Relaxed surfaces of Cu2Ga2Te3Se (C2)

Miller indices refer to the conventional cell with roughly a = 13.2 Å, b = 6.0 Å, c = 6.0 Å, beta = 116.5°. A slab's termination, or an adsorbate's site, needn't be the most stable one. Unless it was free, the lattice is the bulk crystal's, which may come from another functional.

A (11-1) slab (6 Cu, 6 Ga, 3 Se and 9 Te atoms), relaxed in r2SCAN+rVV10 with the first 8 atoms held:
24
Lattice="7.1777 0 0 -2.3655 6.8123 0 0 0 24.8129" pbc="T T F"
Te 5.422 2.546 11.334
Ga 3.043 6.736 11.3
Te 0.58 5.863 11.447
Cu 0.667 3.314 11.503
Cu 1.805 0.078 13.48
Se 1.8 2.486 13.46
Ga 4.12 3.3 13.476
Te 4.237 5.935 13.513
Te 5.21 2.444 6.864
Te 0.533 5.967 7.117
Ga 0.084 3.508 7.801
Cu 5.112 0.166 7.881
Cu 4.384 3.387 9.109
Se 4.214 5.851 9.325
Ga -0.67 6.761 9.296
Te 1.892 2.57 9.395
Ga 0.656 3.371 15.459
Te 0.748 5.995 15.509
Te 5.391 2.423 15.599
Cu 3.267 6.657 15.804
Ga 1.281 0.09 17.092
Cu 3.907 3.782 17.084
Te 1.727 2.593 17.72
Se 4.147 5.937 17.904

A (101) slab (10 Cu, 10 Ga, 5 Se and 15 Te atoms), relaxed in r2SCAN+rVV10:
40
Lattice="5.9036 0 0 0 16.5649 0 0 0 22.8115" pbc="T T F"
Te 4.232 16.552 6.867
Te 4.327 4.25 6.989
Te 4.334 8.323 7.109
Se 4.382 12.519 7.162
Cu 5.358 2.055 7.704
Ga 5.437 14.594 7.831
Cu 5.569 6.25 7.861
Ga 5.398 10.522 7.927
Te 1.532 1.992 9.138
Ga 2.954 4.219 9.138
Cu 3.113 12.494 9.229
Cu 3.287 0.066 9.267
Se 1.465 6.209 9.345
Ga 2.872 8.171 9.3
Te 1.588 14.579 9.393
Te 1.546 10.471 9.455
Ga 0.033 2.021 11.267
Cu 0.039 6.212 11.286
Se 4.468 0.041 11.406
Te 4.419 4.168 11.376
Te 4.478 8.324 11.406
Te 4.419 12.48 11.435
Cu 0.039 10.436 11.525
Ga 0.033 14.627 11.545
Te 1.588 2.068 13.419
Te 1.546 6.176 13.357
Cu 3.287 0.017 13.545
Ga 2.872 8.476 13.511
Se 1.465 10.439 13.466
Cu 3.113 4.153 13.582
Ga 2.954 12.429 13.673
Te 1.532 14.655 13.674
Ga 5.398 6.126 14.885
Ga 5.437 2.054 14.98
Cu 5.569 10.398 14.951
Cu 5.358 14.593 15.108
Se 4.382 4.129 15.649
Te 4.334 8.325 15.703
Te 4.327 12.398 15.822
Te 4.232 0.095 15.944

A (11-1) slab (6 Cu, 6 Ga, 3 Se and 9 Te atoms), relaxed in r2SCAN+rVV10 with the first 8 atoms held:
24
Lattice="7.1777 0 0 -2.3655 6.8123 0 0 0 24.8141" pbc="T T F"
Cu 1.805 0.078 11.32
Se 1.8 2.486 11.3
Ga 4.12 3.3 11.316
Te 4.237 5.935 11.353
Ga 0.659 3.324 13.311
Te 0.672 5.947 13.345
Te 5.374 2.452 13.458
Cu 3.094 6.715 13.514
Te 1.687 2.646 6.819
Se 4.135 5.988 7.187
Ga 1.401 0.306 7.7
Cu 3.777 3.685 7.703
Te 5.45 2.551 9.188
Cu 0.801 3.156 9.18
Ga 2.984 6.753 9.174
Te 0.57 5.779 9.288
Se 4.226 5.783 15.447
Te 1.898 2.509 15.464
Ga -0.663 6.691 15.494
Cu 4.379 3.311 15.679
Ga 5.139 0.228 16.896
Cu 0.194 3.527 16.959
Te 0.556 5.908 17.674
Te 5.342 2.516 17.924

A (110) slab (6 Cu, 6 Ga, 3 Se and 9 Te atoms), relaxed in r2SCAN+rVV10 with the first 10 atoms held:
24
Lattice="5.8918 0 0 -2.9048 6.5636 0 0 0 29.3601" pbc="T T F"
Te 2.987 1.931 11.684
Cu 4.527 0.008 12.403
Te 0.142 4.569 12.955
Cu 1.447 2.498 13.657
Se 0.041 0.637 14.254
Ga -1.465 5.282 14.894
Te 2.927 3.248 15.594
Ga 4.534 1.265 16.176
Te 0.082 5.839 16.957
Cu 1.622 3.917 17.676
Te 2.644 0.641 7.288
Cu 4.43 2.06 8.069
Cu 1.053 5.587 8.679
Se 0.123 3.351 9.055
Ga 1.566 1.358 9.532
Te 2.941 5.948 10.294
Ga -1.385 3.929 10.918
Te 0.124 1.908 18.24
Cu -1.341 6.498 19
Se 3.139 4.564 19.425
Ga 4.405 2.56 20.215
Ga 1.244 5.001 20.793
Te 2.864 0.63 21.095
Te 0.118 3.186 22.156

A (20-1) slab (6 Cu, 6 Ga, 3 Se and 9 Te atoms), relaxed in r2SCAN+rVV10 with the first 10 atoms held:
24
Lattice="5.9036 0 0 2.9518 6.5795 0 0 0 29.3895" pbc="T T F"
Te 7.298 5.262 11.76
Cu 5.905 3.218 12.38
Se 1.372 1.337 13
Cu 2.953 6.037 13.62
Te 4.346 3.992 14.239
Ga 2.806 1.972 14.894
Te 4.398 0 15.624
Ga 5.758 4.607 16.355
Te 1.394 2.588 17.01
Cu 5.905 0.543 17.629
Se 1.779 3.882 7.525
Cu 5.975 5.198 8.134
Cu 6.205 2.547 8.73
Te 1.311 0.134 8.967
Ga 2.732 4.641 9.585
Te 4.364 2.699 10.401
Ga 2.793 0.685 11.092
Se 4.335 5.236 18.251
Cu 2.904 3.416 18.91
Te 4.246 1.283 19.421
Ga 5.755 5.755 20.205
Ga 6.212 1.696 20.986
Te 7.449 3.936 21.028
Te 4.341 6.398 22.275

A (001) slab (6 Cu, 6 Ga, 3 Se and 9 Te atoms), relaxed in r2SCAN+rVV10 with the first 10 atoms held:
24
Lattice="5.9036 0 0 2.9518 6.5427 0 0 0 29.6094" pbc="T T F"
Te 4.346 1.345 11.921
Cu 5.905 3.299 12.409
Te 4.398 5.232 13.17
Cu 2.953 0.622 13.931
Te 1.394 2.576 14.42
Ga 2.806 4.641 15.189
Se 7.275 6.54 15.81
Ga 5.758 1.896 16.431
Te 4.346 3.961 17.2
Cu 5.905 5.915 17.689
Te 3.908 2.822 7.574
Cu 5.767 1.456 8.257
Cu 5.591 4.005 9.003
Te 4.455 6.429 9.142
Ga 2.884 2.041 9.836
Se 7.313 3.896 10.574
Ga 2.827 5.845 11.14
Te 1.444 1.311 18.453
Cu 3.013 3.207 19.265
Te 7.354 5.2 19.668
Ga 5.786 0.775 20.526
Se 4.271 2.558 21.208
Ga 5.311 4.684 21.152
Te 4.275 6.536 22.53

A (30-1) slab (10 Cu, 10 Ga, 5 Se and 15 Te atoms), relaxed in r2SCAN+rVV10:
40
Lattice="5.9036 0 0 0 16.6814 0 0 0 22.6885" pbc="T T F"
Te 4.363 4.161 6.843
Te 4.329 8.271 7.02
Se 4.397 0.005 7.105
Te 4.401 12.568 7.064
Cu 3.349 2.023 7.683
Cu 3.289 14.73 7.706
Ga 3.176 10.437 7.796
Ga 3.145 6.096 7.853
Ga 5.608 0.083 9.117
Te 1.254 2.218 9.09
Cu 5.564 4.266 9.114
Cu 5.757 8.166 9.191
Se 1.26 6.2 9.34
Te 1.378 14.689 9.302
Te 1.217 10.353 9.411
Ga 5.718 12.621 9.353
Ga 2.642 2.123 11.284
Te 4.28 4.191 11.344
Te 4.267 8.337 11.275
Cu 2.91 10.505 11.326
Se 4.242 12.532 11.344
Te 4.267 0.045 11.413
Ga 2.642 6.258 11.404
Cu 2.91 14.558 11.363
Se 1.26 2.182 13.349
Ga 5.718 12.442 13.336
Te 1.217 14.71 13.278
Te 1.378 10.374 13.387
Cu 5.757 0.216 13.498
Cu 5.564 4.116 13.574
Te 1.254 6.164 13.599
Ga 5.608 8.298 13.572
Ga 3.145 2.286 14.836
Ga 3.176 14.626 14.892
Cu 3.349 6.359 15.005
Cu 3.289 10.333 14.982
Se 4.397 8.377 15.583
Te 4.401 12.496 15.625
Te 4.329 0.111 15.669
Te 4.363 4.221 15.845

A (210) slab (10 Cu, 10 Ga, 5 Se and 15 Te atoms), relaxed in r2SCAN+rVV10 with the first 8 atoms held:
40
Lattice="5.8918 0 0 0.0822 16.6398 0 0 0 22.7624" pbc="T T F"
Se 0.041 1.063 11.348
Ga 1.629 11.464 11.29
Ga 1.522 15.68 11.347
Cu 1.447 3.018 11.371
Te 0.142 5.205 11.361
Te 0.082 9.33 11.4
Te 5.914 13.529 11.366
Cu 1.622 7.279 11.473
Te 5.782 1.092 6.945
Te 5.829 13.422 6.935
Te 5.811 9.409 6.959
Se 5.817 5.168 7.223
Cu 0.935 7.238 7.694
Ga 1.1 15.504 7.69
Ga 1.081 3.181 7.838
Cu 1.186 11.423 7.82
Ga 4.508 9.492 9.149
Cu 4.553 13.387 9.178
Cu 4.636 0.994 9.283
Ga 4.469 5.341 9.251
Te 2.891 7.378 9.259
Se 3.041 11.481 9.282
Te 3.14 15.582 9.267
Te 3.087 3.065 9.404
Se 3.14 7.347 13.335
Te 2.922 3.059 13.444
Ga 4.394 5.189 13.424
Ga 4.599 0.99 13.499
Cu 4.539 9.328 13.538
Te 3.127 11.478 13.463
Te 3.076 15.528 13.481
Cu 4.754 13.532 13.643
Ga 1.23 7.356 14.739
Ga 1.003 11.691 14.924
Cu 1.065 15.481 15.006
Cu 1.032 3.073 15.063
Te 5.865 5.282 15.613
Te 5.92 9.402 15.733
Te 5.776 0.979 15.765
Se 5.861 13.562 15.77
